Relaxed point defects in Ag2HgSiS4 (I-42m)

Each is one defect in a periodic cell, named by the atoms that it adds and removes. Nearby atoms may have rearranged, and its site needn't be the most stable one. Unless it was free, the lattice is the bulk crystal's, which may come from another functional.

S in place of one Si atom (Ag12Hg6S25Si5, charge +2), loosely relaxed in r2SCAN:
48
Lattice="2.7828 -8.3483 -5.7872 -2.7828 8.3483 -5.7872 11.131 0 0" pbc="T T T"
S 1.581 -1.6 -10.266
S 7.132 -1.577 -10.251
S 4.005 1.569 -10.252
S 9.554 1.598 -10.265
Ag 5.506 -2.8 -8.707
Ag 11.042 -2.671 -8.661
Ag 8.39 -0.058 -8.701
Ag 2.743 0.054 -8.699
Ag 0.088 2.668 -8.651
Ag 5.625 2.795 -8.705
S 6.717 -4.391 -7.109
S 12.295 -4.342 -7.138
S 4.353 -1.173 -7.109
S 6.775 1.168 -7.11
S -1.166 4.343 -7.139
S 4.417 4.392 -7.115
S 9.916 -1.164 -7.01
S 1.213 1.158 -7.002
Hg 2.989 -3.002 -6.006
Hg 8.161 2.978 -5.994
Si 5.567 -5.614 -5.777
Si 11.141 -5.564 -5.785
S 0.002 -0.002 -5.762
Si 5.566 -0.002 -5.779
Si -0.008 5.561 -5.788
Si 5.571 5.607 -5.779
Hg 8.196 -2.94 -5.631
Hg 2.952 2.953 -5.616
S 1.182 -1.184 -4.572
S 9.94 1.184 -4.57
S 9.984 -4.323 -4.471
S 6.797 -1.156 -4.461
S 4.334 1.151 -4.46
S 1.145 4.318 -4.471
S 4.398 -4.419 -4.425
S 6.738 4.408 -4.429
Ag 5.607 -2.76 -2.911
Ag 11.205 -2.727 -2.888
Ag 2.739 -0.097 -2.887
Ag 8.389 0.095 -2.885
Ag -0.081 2.721 -2.884
Ag 5.522 2.759 -2.907
S 3.987 -1.61 -1.311
S 9.556 -1.564 -1.31
S 1.578 1.564 -1.311
S 7.145 1.608 -1.31
Hg 0.002 -0.001 -0.004
Hg 5.569 -0.005 -0.008

Ag in place of one S atom (Ag13Hg6S23Si6, charge +1), loosely relaxed in r2SCAN:
48
Lattice="2.7828 -8.3483 -5.7872 -2.7828 8.3483 -5.7872 11.131 0 0" pbc="T T T"
S 1.539 -1.524 -10.255
S 7.153 -1.543 -10.281
S 4.042 1.705 -10.334
S 9.537 1.61 -10.228
Ag 3.193 -0.159 -8.971
Ag -0.198 3.177 -8.838
Ag 5.493 -2.618 -8.659
Ag 8.377 -0.016 -8.671
Ag 5.62 2.803 -8.671
Ag 11.214 -2.77 -8.619
S 6.713 -4.307 -7.171
S 4.452 4.484 -7.16
S 12.362 -4.435 -7.122
S 10.013 -1.129 -7.115
S 6.718 1.133 -7.109
S 4.219 -1.175 -7.02
S -1.246 4.246 -6.886
Ag 0.548 2.339 -6.077
Hg 3.206 2.533 -6.09
Hg 8.423 -2.812 -5.939
Hg 2.812 -8.197 -5.805
Si 11.133 -5.583 -5.801
Si 5.557 -5.5 -5.829
Hg 2.657 -2.83 -5.753
Si 5.573 -0.08 -5.768
Si 5.615 5.611 -5.756
Si 11.088 0.03 -5.679
Si -0.025 5.623 -5.743
Hg 8.071 2.586 -5.493
S 6.77 -1.349 -4.561
S 1.268 4.422 -4.559
S 9.933 -4.354 -4.534
S 4.399 -4.301 -4.493
S 1.135 -1.239 -4.416
S 4.462 1.104 -4.388
S 6.746 4.419 -4.384
S 9.719 1.026 -4.279
Ag -0.023 2.805 -3.099
Ag 2.651 0.069 -2.928
Ag 11.184 -2.981 -2.84
Ag 5.46 -2.723 -2.82
Ag 5.562 2.796 -2.839
Ag 8.135 -0.356 -2.732
S 3.874 -1.512 -1.314
S 7.175 1.562 -1.331
S 1.55 1.688 -1.348
S 9.691 -1.607 -1.234
Hg 5.555 0.003 -0.052

Ag in place of one S atom (Ag13Hg6S23Si6, charge +3), loosely relaxed in r2SCAN:
48
Lattice="2.7828 -8.3483 -5.7872 -2.7828 8.3483 -5.7872 11.131 0 0" pbc="T T T"
S 1.637 -1.589 -10.305
S 7.14 -1.472 -10.332
S 9.513 1.577 -10.282
S 4.095 1.707 -10.323
Ag 3.262 -0.199 -9.042
Ag -0.278 3.183 -8.93
Ag 5.513 -2.545 -8.705
Ag 8.355 -0.01 -8.678
Ag 5.653 2.925 -8.74
Ag 11.299 -2.702 -8.625
S 12.358 -4.419 -7.155
S 6.64 -4.322 -7.209
S 6.667 1.144 -7.184
S 9.947 -1.195 -7.113
S 4.506 4.487 -7.132
S 4.212 -1.17 -7.038
S -1.182 4.168 -6.896
Hg 2.85 -3.009 -5.88
Ag 0.275 2.19 -5.908
Hg 2.806 -8.276 -5.797
Si 5.569 -5.551 -5.812
Si 11.128 -5.564 -5.827
Hg 8.245 -2.97 -5.85
Si 5.527 -0.035 -5.797
Hg 7.744 2.835 -5.775
Si 0.065 5.555 -5.786
Si 5.637 5.712 -5.783
Hg 3.318 3.046 -5.51
Si 10.777 -0.38 -5.412
S 6.82 -1.197 -4.572
S 10.005 -4.268 -4.538
S 1.266 -1.247 -4.485
S 1.278 4.299 -4.484
S 4.457 -4.358 -4.427
S 4.303 1.076 -4.412
S 9.696 1.063 -4.365
S 6.748 4.557 -4.341
Ag 5.439 2.827 -2.981
Ag 5.685 -2.726 -2.945
Ag -0.003 2.681 -2.917
Ag 11.332 -2.971 -2.832
Ag 2.714 -0.112 -2.759
Ag 8.095 -0.188 -2.657
S 7.094 1.701 -1.387
S 4.044 -1.661 -1.326
S 9.704 -1.587 -1.336
S 1.596 1.588 -1.303
Hg 5.555 0.077 -0.102

Ag in place of one S atom (Ag13Hg6S23Si6, charge -1), loosely relaxed in r2SCAN:
48
Lattice="2.7828 -8.3483 -5.7872 -2.7828 8.3483 -5.7872 11.131 0 0" pbc="T T T"
S 1.579 -1.493 -10.273
S 7.244 -1.454 -10.201
S 9.564 1.646 -10.208
Ag 3.269 -0.248 -8.974
Ag -0.158 3.278 -8.879
Ag 5.599 -2.758 -8.789
Ag 8.406 0.105 -8.558
Ag 5.455 2.948 -8.596
Ag 11.3 -2.648 -8.52
Hg 2.852 1.928 -7.296
S 6.773 -4.381 -7.21
S 6.691 1.19 -7.059
S 12.385 -4.383 -7.027
S 4.386 -1.31 -7.046
S 9.94 -1.15 -7.014
S -1.264 4.278 -6.881
S 4.417 4.398 -6.81
Ag 0.469 2.413 -6.189
Si 5.578 -5.526 -5.864
Hg 8.346 -2.811 -5.939
Hg 2.81 -8.2 -5.823
Si 11.121 -5.539 -5.743
Hg 2.66 -2.681 -5.669
Si 5.529 -0.043 -5.717
Si 0.005 5.598 -5.73
Si 5.652 5.624 -5.678
Si 11.017 0.151 -5.639
Hg 8.034 2.538 -5.347
S 6.887 -6.689 -4.646
S 4.292 1.19 -4.579
S 1.252 4.371 -4.562
S 4.485 -4.257 -4.526
S 9.904 -4.35 -4.463
S 6.756 -1.3 -4.506
S 1.085 -1.165 -4.353
S 6.844 4.506 -4.276
S 9.627 0.975 -4.118
Ag -0.119 2.823 -3.123
Ag 5.527 2.692 -3.037
Ag 2.782 0.077 -2.916
Ag 11.198 -2.931 -2.827
Ag 5.759 -2.845 -2.722
Ag 8.053 -0.322 -2.586
S 1.535 1.693 -1.373
S 3.928 -1.591 -1.341
S 7.137 1.657 -1.286
S 9.689 -1.589 -1.199
Hg 5.609 -0.091 -0.087

Ag in place of one S atom (Ag13Hg6S23Si6, charge +2, atomic moments summing to 0.6 μB), loosely relaxed in r2SCAN:
48
Lattice="2.7828 -8.3483 -5.7872 -2.7828 8.3483 -5.7872 11.131 0 0" pbc="T T T"
S 1.592 -1.584 -10.304
S 7.165 -1.5 -10.303
S 9.504 1.576 -10.262
S 4.049 1.709 -10.324
Ag 3.214 -0.196 -9.025
Ag -0.257 3.181 -8.913
Ag 5.526 -2.564 -8.676
Ag 5.63 2.902 -8.737
Ag 11.253 -2.732 -8.624
Ag 8.326 0.02 -8.626
S 6.682 -4.326 -7.196
S 12.366 -4.434 -7.144
S 9.958 -1.164 -7.121
S 6.645 1.196 -7.131
S 4.473 4.498 -7.143
S 4.2 -1.178 -7.041
S -1.182 4.168 -6.879
Ag 0.544 2.242 -6.075
Hg 8.34 -2.858 -5.951
Hg 2.793 -8.241 -5.812
Si 11.127 -5.574 -5.826
Si 5.55 -5.52 -5.826
Hg 2.688 -2.868 -5.779
Si 5.52 -0.041 -5.805
Si 0.04 5.57 -5.779
Si 5.64 5.663 -5.764
Si 10.982 -0.081 -5.627
Hg 3.336 2.946 -5.59
Hg 7.986 2.632 -5.53
S 9.966 -4.301 -4.56
S 6.781 -1.242 -4.587
S 4.411 -4.313 -4.48
S 1.29 4.346 -4.506
S 1.136 -1.262 -4.422
S 4.324 1.051 -4.38
S 6.745 4.468 -4.365
S 9.69 1.054 -4.316
Ag -0.021 2.714 -3.032
Ag 5.605 -2.729 -2.92
Ag 5.495 2.776 -2.927
Ag 11.27 -3.043 -2.812
Ag 2.636 -0.094 -2.796
Ag 8.141 -0.268 -2.714
S 7.132 1.616 -1.364
S 3.993 -1.608 -1.32
S 9.705 -1.618 -1.301
S 1.564 1.637 -1.329
Hg 5.554 0.052 -0.053

Hg in place of one S atom (Ag12Hg7S23Si6, charge +2), relaxed in r2SCAN:
48
Lattice="2.7828 -8.3483 -5.7872 -2.7828 8.3483 -5.7872 11.131 0 0" pbc="T T T"
Hg 0.014 0.027 -11.553
S 1.582 -1.643 -10.262
S 7.167 -1.575 -10.275
S 4.069 1.669 -10.341
S 9.51 1.573 -10.248
Ag 3.136 -0.152 -9.001
Ag -0.135 3.109 -8.958
Ag 5.478 -2.671 -8.697
Ag 8.323 -0.015 -8.658
Ag 5.606 2.82 -8.703
Ag 11.122 -2.77 -8.634
S 6.694 -4.361 -7.205
Hg 1.257 1.21 -7.217
S 12.318 -4.407 -7.123
S 4.259 -1.167 -7.066
S 9.863 -1.249 -7.055
S 6.709 1.195 -7.119
S 4.473 4.46 -7.145
S -1.139 4.218 -7.016
Hg 2.753 -2.886 -5.862
Si 5.572 -5.56 -5.838
Si 11.112 -5.565 -5.785
Si 5.533 0.01 -5.795
Hg 8.212 2.759 -5.79
Si 0.028 5.524 -5.771
Si 5.641 5.643 -5.795
Hg 8.201 -2.942 -5.746
Si 10.885 -0.251 -5.54
Hg 3.149 3.127 -5.496
S 4.462 -4.296 -4.517
S 9.961 -4.31 -4.488
S 6.754 -1.18 -4.516
S 4.299 1.151 -4.453
S 6.784 4.414 -4.471
S 1.189 -1.275 -4.432
S 9.861 1.18 -4.433
S 1.194 4.299 -4.442
Ag 5.538 2.816 -2.966
Ag 5.595 -2.731 -2.873
Ag -0.004 2.708 -2.867
Ag 11.199 -2.934 -2.767
Ag 2.748 -0.058 -2.834
Ag 8.238 -0.035 -2.819
S 3.988 -1.622 -1.282
S 9.627 -1.538 -1.321
S 1.58 1.559 -1.293
S 7.109 1.642 -1.325
Hg 5.62 -0.019 -0.047

Hg in place of one S atom (Ag12Hg7S23Si6, charge -2), loosely relaxed in r2SCAN:
48
Lattice="2.7828 -8.3483 -5.7872 -2.7828 8.3483 -5.7872 11.131 0 0" pbc="T T T"
S 7.054 -1.685 -10.265
S 9.161 1.759 -10.206
S 1.963 -2.24 -9.921
Hg 0.552 0.386 -9.856
Ag 3.247 -0.134 -9.107
Ag -0.126 3.069 -9.024
Ag 5.141 -2.919 -8.781
Ag 5.789 2.636 -8.837
Ag 8.147 -0.018 -8.741
Ag 10.895 -2.718 -8.646
S 4.987 4.95 -7.509
S 12.216 -4.5 -7.227
S 6.654 -4.305 -7.232
Hg 3.3 2.983 -7.248
S 4.227 -1.216 -7.056
Hg 1.353 1.187 -7.06
S -1.2 4.142 -7.066
S 9.708 -1.205 -7.041
S 6.656 1.18 -7.022
S 7.296 7.066 -6.32
Si 5.519 -5.552 -5.922
Hg 2.523 -2.891 -5.918
Si 10.909 -5.482 -5.833
Hg 7.979 -2.683 -5.707
Si 10.969 -0.139 -5.674
Si 5.384 0.032 -5.704
Hg 8.283 2.706 -5.656
Si 0.153 5.218 -5.739
Si 5.785 5.748 -5.699
S 1.649 3.97 -4.938
S 6.917 -6.683 -4.752
S 4.44 -4.218 -4.61
S 9.79 -4.126 -4.611
S 4.068 1.263 -4.641
S 1.044 -1.382 -4.384
S 6.672 -0.988 -4.359
S 6.65 4.268 -4.41
S 9.841 1.109 -4.327
Ag 0.472 2.718 -3.118
Ag 2.53 0.191 -2.929
Ag 5.299 2.59 -2.926
Ag 5.488 -2.728 -2.816
Ag 10.955 -2.617 -2.521
Ag 8.944 -0.057 -2.339
S 7.072 1.56 -1.427
S 3.773 -1.657 -1.328
S 1.393 1.53 -1.119
Hg 5.613 -0.215 -0.269

Hg in place of one S atom (Ag12Hg7S23Si6, charge +1, atomic moments summing to 0.6 μB), relaxed in r2SCAN:
48
Lattice="2.7828 -8.3483 -5.7872 -2.7828 8.3483 -5.7872 11.131 0 0" pbc="T T T"
Hg 0.035 0.042 -11.52
S 4.063 1.67 -10.357
S 7.176 -1.571 -10.27
S 1.586 -1.635 -10.236
S 9.517 1.575 -10.227
Ag 3.135 -0.127 -8.967
Ag -0.128 3.127 -8.927
Ag 5.482 -2.655 -8.681
Ag 5.601 2.809 -8.703
Ag 11.135 -2.786 -8.61
Ag 8.317 -0.003 -8.632
S 6.693 -4.367 -7.209
Hg 1.342 1.316 -7.16
S 4.518 4.519 -7.183
S 12.345 -4.435 -7.113
S 9.819 -1.301 -7.064
S 6.696 1.201 -7.094
S 4.252 -1.169 -7.044
S -1.156 4.216 -6.981
Si 5.56 -5.559 -5.853
Si 11.118 -5.571 -5.777
Hg 8.226 -2.912 -5.802
Hg 2.687 -2.83 -5.794
Si 5.52 0.013 -5.768
Hg 3.072 3.04 -5.76
Si 5.659 5.647 -5.783
Si 10.965 -0.176 -5.688
Hg 8.259 2.682 -5.699
Si 0.025 5.516 -5.745
S 4.446 -4.29 -4.544
S 9.958 -4.328 -4.49
S 6.74 -1.194 -4.51
S 4.3 1.18 -4.454
S 1.233 4.32 -4.451
S 6.799 4.403 -4.473
S 1.123 -1.296 -4.416
S 9.852 1.11 -4.412
Ag 5.548 2.817 -2.962
Ag 5.563 -2.73 -2.87
Ag 2.729 -0.073 -2.885
Ag -0.001 2.706 -2.93
Ag 11.184 -2.942 -2.751
Ag 8.242 -0.066 -2.804
S 3.955 -1.614 -1.279
S 9.653 -1.521 -1.292
S 1.573 1.556 -1.308
S 7.113 1.627 -1.312
Hg 5.609 -0.035 -0.051

Hg in place of one S atom (Ag12Hg7S23Si6, charge -1, atomic moments summing to 0.7 μB), loosely relaxed in r2SCAN:
48
Lattice="2.7828 -8.3483 -5.7872 -2.7828 8.3483 -5.7872 11.131 0 0" pbc="T T T"
S 7.058 -1.703 -10.251
Hg 0.446 0.279 -10.339
S 9.294 1.755 -10.064
S 1.862 -2.072 -9.906
Ag 3.028 0.047 -8.992
Ag -0.004 3.109 -8.928
Ag 5.781 2.706 -8.79
Ag 5.205 -2.948 -8.734
Ag 8.201 -0.089 -8.727
Ag 10.926 -2.908 -8.607
S 4.912 4.933 -7.508
Hg 3.198 3.086 -7.267
S 12.329 -4.544 -7.17
S 6.709 -4.355 -7.236
S 9.743 -1.304 -7.07
S 4.237 -1.185 -7.124
S 6.687 1.161 -7.08
S -1.211 4.202 -7.035
Hg 1.303 1.269 -6.92
S 7.231 7.016 -6.451
Si 5.55 -5.543 -5.899
Hg 2.581 -2.824 -5.921
Si 11.027 -5.523 -5.776
Si 5.411 0.031 -5.755
Hg 8.012 -2.749 -5.721
Si 10.92 -0.19 -5.694
Hg 8.256 2.7 -5.7
Si 0.097 5.319 -5.714
Si 5.761 5.71 -5.696
S 1.506 4.024 -4.84
S 6.908 -6.657 -4.678
S 4.115 1.291 -4.698
S 4.466 -4.196 -4.619
S 9.881 -4.174 -4.582
S 1.074 -1.348 -4.407
S 6.683 -1.026 -4.405
S 9.799 1.08 -4.373
S 6.631 4.231 -4.417
Ag 0.337 2.667 -3.083
Ag 2.594 0.236 -2.998
Ag 5.361 2.464 -2.878
Ag 5.416 -2.597 -2.812
Ag 11.009 -2.66 -2.596
Ag 8.827 -0.137 -2.466
S 3.756 -1.57 -1.271
S 7.15 1.531 -1.332
S 1.462 1.524 -1.148
Hg 5.613 -0.169 -0.162

Si in place of one S atom (Ag12Hg6S23Si7, charge -2), relaxed in r2SCAN:
48
Lattice="2.7828 -8.3483 -5.7872 -2.7828 8.3483 -5.7872 11.131 0 0" pbc="T T T"
Hg 0.061 0.059 -11.453
S 7.206 -1.5 -10.28
S 3.975 1.571 -10.294
S 9.525 1.642 -10.294
S 1.658 -1.51 -10.239
Ag 5.638 -2.821 -8.825
Ag 11.173 -2.684 -8.673
Ag 8.433 0.044 -8.63
Ag 5.485 2.73 -8.589
Ag -0.072 2.872 -8.6
Ag 2.919 -0.068 -8.481
Si 1.077 1.098 -7.496
S 6.749 -4.392 -7.122
S 12.32 -4.342 -7.087
S 4.577 -1.291 -7.053
S -1.3 4.476 -7.065
S 9.86 -1.282 -7.014
S 6.813 1.199 -7.015
S 4.405 4.392 -7.008
Hg 2.565 2.494 -6.178
Si 5.553 -5.569 -5.798
Si 11.099 -5.553 -5.815
Hg 8.293 -2.829 -5.787
Hg 2.769 -2.662 -5.806
Si 0.016 0.023 -5.82
Si -0.016 5.581 -5.759
Si 5.61 5.604 -5.779
Si 5.638 -0.023 -5.694
Hg 8.468 2.75 -5.727
S 4.333 -4.358 -4.535
S 9.868 -4.439 -4.468
S 4.423 1.179 -4.47
S 1.185 4.393 -4.506
S 6.825 4.424 -4.474
S 6.79 -1.26 -4.389
S 1.158 -1.23 -4.438
S 9.912 1.125 -4.391
Ag 11.006 -2.78 -2.95
Ag 2.786 0.019 -2.953
Ag 5.561 2.844 -2.981
Ag -0.005 2.825 -2.943
Ag 5.547 -2.911 -2.843
Ag 8.324 -0.044 -2.808
S 3.957 -1.596 -1.33
S 1.578 1.597 -1.331
S 7.108 1.632 -1.349
S 9.611 -1.526 -1.245
Hg 5.541 -0.004 -0.056

Si in place of one S atom (Ag12Hg6S23Si7, charge -1, atomic moments summing to 0.5 μB), loosely relaxed in r2SCAN:
48
Lattice="2.7828 -8.3483 -5.7872 -2.7828 8.3483 -5.7872 11.131 0 0" pbc="T T T"
S 1.578 -1.579 -10.303
S 7.197 -1.545 -10.254
S 4.046 1.63 -10.347
S 9.528 1.587 -10.288
Ag 2.803 0.066 -8.766
Ag 0.065 2.791 -8.762
Ag 5.534 -2.664 -8.659
Ag 11.174 -2.699 -8.623
Ag 8.402 0.014 -8.628
Ag 5.533 2.799 -8.615
Si 1.142 1.137 -7.35
S 6.736 -4.347 -7.157
S 12.335 -4.388 -7.094
S 4.327 -1.128 -7.064
S 6.766 1.188 -7.055
S -1.145 4.286 -7.059
S 9.865 -1.267 -7.018
S 4.388 4.366 -6.995
Hg 2.603 2.542 -6.032
Hg 2.809 -8.311 -5.786
Si 11.111 -5.57 -5.795
Si 5.571 -5.546 -5.829
Hg 8.307 -2.843 -5.788
Hg 2.724 -2.736 -5.786
Si 0.023 5.542 -5.76
Si 5.599 5.581 -5.772
Si 5.566 0.009 -5.719
Si 11.107 -0.021 -5.75
Hg 8.351 2.74 -5.72
S 9.921 -4.396 -4.468
S 4.402 -4.301 -4.545
S 6.748 -1.256 -4.466
S 1.256 4.434 -4.463
S 6.832 4.424 -4.461
S 1.141 -1.255 -4.406
S 9.889 1.148 -4.399
S 4.432 1.223 -4.424
Ag 2.777 0.021 -2.954
Ag 0.016 2.829 -2.98
Ag 5.599 2.854 -2.918
Ag 11.144 -2.889 -2.812
Ag 5.601 -2.833 -2.811
Ag 8.297 -0.066 -2.848
S 3.944 -1.588 -1.327
S 9.587 -1.576 -1.288
S 1.58 1.61 -1.336
S 7.127 1.602 -1.323
Hg 5.581 -0.063 -0.052

Si in place of one Ag atom (Ag11Hg6S24Si7, charge +3), loosely relaxed in r2SCAN:
48
Lattice="2.7828 -8.3483 -5.7872 -2.7828 8.3483 -5.7872 11.131 0 0" pbc="T T T"
Hg 5.645 0.009 -11.527
S 7.177 -1.595 -10.251
S 3.965 1.467 -10.189
S 9.724 1.735 -10.001
Ag 8.453 -0.035 -8.769
Ag 5.575 -2.88 -8.723
Ag 2.7 -0.121 -8.708
Si 0.003 2.779 -8.704
Ag 5.565 2.782 -8.731
Ag 11.169 -2.873 -8.609
S 1.009 1.344 -7.41
S -1.006 4.213 -7.408
S 6.659 1.048 -7.223
S 4.476 4.518 -7.226
S 4.319 -1.299 -7.106
S 9.871 -1.259 -7.122
S 12.45 -4.386 -7.013
S 6.6 -4.397 -6.91
Hg 2.429 -2.443 -5.952
Si 10.909 0.133 -5.921
Si 0.229 5.423 -5.919
Hg -2.421 8.005 -5.947
Si 5.514 -0.073 -5.809
Si 5.624 5.636 -5.813
Hg 8.276 -2.796 -5.74
Hg 7.847 2.587 -5.667
Hg 3.3 2.975 -5.665
Si 5.504 -5.714 -5.639
Si 11.197 -5.425 -5.639
S 1.096 -0.85 -4.551
S 9.799 1.379 -4.615
S 1.339 4.174 -4.616
S 6.742 -1.194 -4.462
S -1.088 6.409 -4.549
S 9.955 -4.256 -4.401
S 4.411 1.162 -4.429
S 6.726 4.399 -4.433
S 4.193 -4.524 -4.215
Ag 5.457 -2.752 -2.985
Ag 0.001 2.782 -2.969
Ag 11.228 -2.665 -2.925
Ag 8.342 0.086 -2.933
Ag 2.75 0.084 -2.82
Ag 5.565 2.787 -2.652
S 4.045 -1.531 -1.333
S 9.605 -1.489 -1.32
S 1.468 1.598 -1.227
S 7.314 1.613 -1.126

Si in place of one Hg atom (Ag12Hg5S24Si7, charge +2), relaxed in r2SCAN:
48
Lattice="2.7828 -8.3483 -5.7872 -2.7828 8.3483 -5.7872 11.131 0 0" pbc="T T T"
Hg 5.537 0.007 -11.557
S 1.326 -1.316 -10.418
S 9.771 1.321 -10.425
S 7.15 -1.531 -10.22
S 3.932 1.536 -10.212
Ag 5.572 -2.815 -8.683
Ag 11.136 -2.688 -8.664
Ag -0.04 2.7 -8.662
Ag 5.528 2.807 -8.671
Ag 2.681 0.022 -8.607
Ag 8.429 -0.031 -8.628
S 6.593 -4.557 -7.109
S 12.374 -4.376 -7.131
S 4.358 -1.207 -7.126
S 6.741 1.189 -7.132
S -1.286 4.371 -7.127
S 4.499 4.548 -7.105
S 9.908 -1.256 -7.014
S 1.177 1.249 -7.019
Si 11.186 -5.63 -5.903
Si -0.103 5.632 -5.901
Hg 8.262 -2.924 -5.792
Hg 2.773 -2.727 -5.803
Si 5.544 0 -5.807
Si 11.106 0.002 -5.761
Hg 8.288 2.737 -5.802
Hg 2.792 2.939 -5.786
Si 5.455 -5.647 -5.668
Si 5.631 5.65 -5.668
S 10.04 -4.524 -4.491
S 1.187 -1.189 -4.475
S 6.751 -1.222 -4.507
S 4.334 1.235 -4.523
S 9.894 1.202 -4.486
S 1.032 4.52 -4.481
S 4.28 -4.387 -4.441
S 6.803 4.394 -4.432
Ag 11.117 -2.766 -2.957
Ag 5.538 -2.773 -2.904
Ag 8.381 -0.052 -2.917
Ag 2.74 0.048 -2.929
Ag -0.018 2.73 -2.934
Ag 5.557 2.754 -2.905
S 3.937 -1.534 -1.344
S 7.157 1.525 -1.345
S 9.789 -1.349 -1.156
S 1.311 1.337 -1.154
Si 11.111 -0.003 -0.003

Si in place of one Hg atom (Ag12Hg5S24Si7, charge +1, atomic moments summing to 0.6 μB), loosely relaxed in r2SCAN:
48
Lattice="2.7828 -8.3483 -5.7872 -2.7828 8.3483 -5.7872 11.131 0 0" pbc="T T T"
Si 11.11 -0.003 -11.3
S 1.51 -1.531 -10.459
S 9.578 1.528 -10.465
S 7.167 -1.517 -10.228
S 3.922 1.517 -10.226
Ag 5.587 -2.8 -8.704
Ag 11.156 -2.628 -8.702
Ag 2.658 -0.087 -8.68
Ag 8.43 0.088 -8.681
Ag -0.071 2.622 -8.703
Ag 5.509 2.798 -8.705
S 12.319 -4.328 -7.166
S -1.229 4.324 -7.165
S 6.568 -4.547 -7.102
S 4.368 -1.216 -7.118
S 9.874 -1.212 -7.074
S 1.213 1.209 -7.072
S 6.721 1.213 -7.118
S 4.523 4.542 -7.102
Si 11.086 -5.515 -5.893
Si 0.001 5.516 -5.893
Hg 2.772 -2.763 -5.812
Si 5.542 0.001 -5.804
Si 11.109 -0.002 -5.816
Hg 8.318 2.76 -5.812
Si 5.435 -5.676 -5.692
Hg 8.243 -2.865 -5.747
Hg 2.845 2.863 -5.748
Si 5.653 5.674 -5.694
S 9.941 -4.366 -4.494
S 1.174 -1.2 -4.511
S 6.765 -1.177 -4.485
S 4.321 1.176 -4.48
S 9.914 1.197 -4.509
S 1.151 4.369 -4.496
S 4.278 -4.41 -4.444
S 6.811 4.407 -4.447
Ag 5.582 -2.827 -2.943
Ag 11.109 -2.69 -2.868
Ag 2.673 -0.008 -2.854
Ag 8.408 0.005 -2.857
Ag -0.017 2.692 -2.873
Ag 5.514 2.824 -2.942
S 3.998 -1.606 -1.363
S 7.093 1.602 -1.361
S 9.809 -1.296 -1.077
S 1.275 1.297 -1.075
Hg 5.544 -0.002 -0.02

Hg in place of one Ag atom (Ag31Hg17S64Si16, charge +1), relaxed in r2SCAN:
128
Lattice="11.131 11.131 0 -11.131 11.131 0 0 11.131 11.5745" pbc="T T T"
Si -2.778 2.808 0.016
Si -2.795 8.364 0
Hg 5.546 11.136 0.004
Si -8.353 13.88 0.015
Si -2.786 13.91 -0.001
Si 2.783 13.913 0
Hg -5.546 16.7 0.007
Hg 0.002 16.69 0
Si -2.786 19.468 0
Si 2.791 19.46 0.001
S 1.585 4.034 1.29
S -1.596 7.179 1.327
S 3.99 7.154 1.294
S 1.583 9.544 1.298
S 7.139 9.537 1.292
S -3.987 9.552 1.312
S -7.156 12.703 1.319
S -1.588 12.716 1.308
S 3.979 12.715 1.309
S 9.548 12.66 1.3
S -3.981 15.106 1.306
S 1.586 15.106 1.306
S 7.157 15.12 1.315
S -1.585 18.278 1.303
S 3.984 18.271 1.315
S 1.591 20.645 1.322
Ag -2.82 5.617 2.883
Ag 2.821 5.613 2.899
Ag -5.563 8.353 2.893
Ag 0.014 8.372 2.901
Ag 5.567 8.354 2.899
Ag -8.318 11.092 2.882
Ag -2.779 11.142 2.894
Ag 2.77 11.143 2.89
Ag 8.301 11.098 2.901
Hg -11.122 13.924 2.897
Ag -5.55 13.906 2.89
Ag 0.001 13.919 2.895
Ag 5.554 13.936 2.885
Ag -2.78 16.699 2.891
Ag 2.772 16.699 2.896
Ag -0.007 19.468 2.905
S 1.205 6.754 4.473
S -1.198 9.93 4.482
S 4.355 9.927 4.473
S -4.366 12.323 4.488
S 1.192 12.321 4.485
S 6.731 12.314 4.462
S -6.735 15.51 4.458
S -1.195 15.5 4.481
S 4.364 15.497 4.485
S 9.874 15.496 4.494
S -4.359 17.896 4.478
S 1.196 17.89 4.487
S 6.756 17.899 4.496
S -1.209 21.066 4.47
S 4.372 21.053 4.491
S 1.252 23.453 4.496
Hg -2.779 8.363 5.781
Si -5.557 11.124 5.79
Si 0 11.125 5.792
Si 5.546 11.118 5.788
Hg -2.773 13.919 5.784
Hg 2.769 13.915 5.785
Si -11.099 16.686 5.775
Si -5.549 16.704 5.789
Si -0.003 16.695 5.793
Si 5.553 16.697 5.79
Hg -8.34 19.49 5.803
Hg -2.794 19.476 5.803
Hg 2.775 19.473 5.781
Si -0.035 22.267 5.775
Hg 8.233 13.865 5.854
Hg -8.235 13.969 5.856
S 1.192 9.919 7.099
S -1.198 12.323 7.095
S 4.361 12.327 7.092
S -4.362 15.498 7.096
S 1.198 15.502 7.1
S 6.754 15.513 7.119
S -6.763 17.887 7.091
S -1.194 17.903 7.095
S 4.365 17.893 7.098
S 9.942 17.861 7.063
S -4.371 21.067 7.094
S 1.188 21.095 7.068
S 6.766 21.062 7.102
S 4.376 23.441 7.115
S -1.207 23.479 7.08
S 1.205 26.605 7.084
Ag 2.78 11.131 8.68
Ag -2.791 11.155 8.679
Ag -5.549 13.921 8.691
Ag -0.004 13.922 8.665
Ag 5.538 13.927 8.691
Ag -8.337 16.695 8.685
Ag -2.776 16.712 8.681
Ag 2.796 16.691 8.679
Ag -5.569 19.487 8.68
Ag -0.002 19.509 8.669
Ag 5.563 19.487 8.679
Ag 11.124 19.466 8.672
Ag -2.792 22.279 8.682
Ag 2.769 22.263 8.689
Ag -0.004 25.052 8.691
Ag -2.762 27.844 8.686
S 1.595 18.286 10.245
S 1.565 12.713 10.275
S -1.568 15.109 10.279
S 3.951 15.104 10.302
S -3.978 18.281 10.269
S 7.153 18.28 10.257
S -7.157 20.673 10.272
S -1.59 20.682 10.269
S 3.977 20.672 10.261
S 9.531 20.668 10.25
S 1.586 23.849 10.266
S -3.995 23.852 10.266
S 7.177 23.851 10.298
S -1.589 26.237 10.268
S 3.992 26.234 10.272
S 1.586 29.404 10.265
Hg -0.061 16.805 11.499
Hg -11.079 22.164 11.501
Hg -5.574 16.711 11.56
Si 2.783 19.484 11.573
Hg -5.56 22.255 11.559
Hg -0.004 22.277 11.573
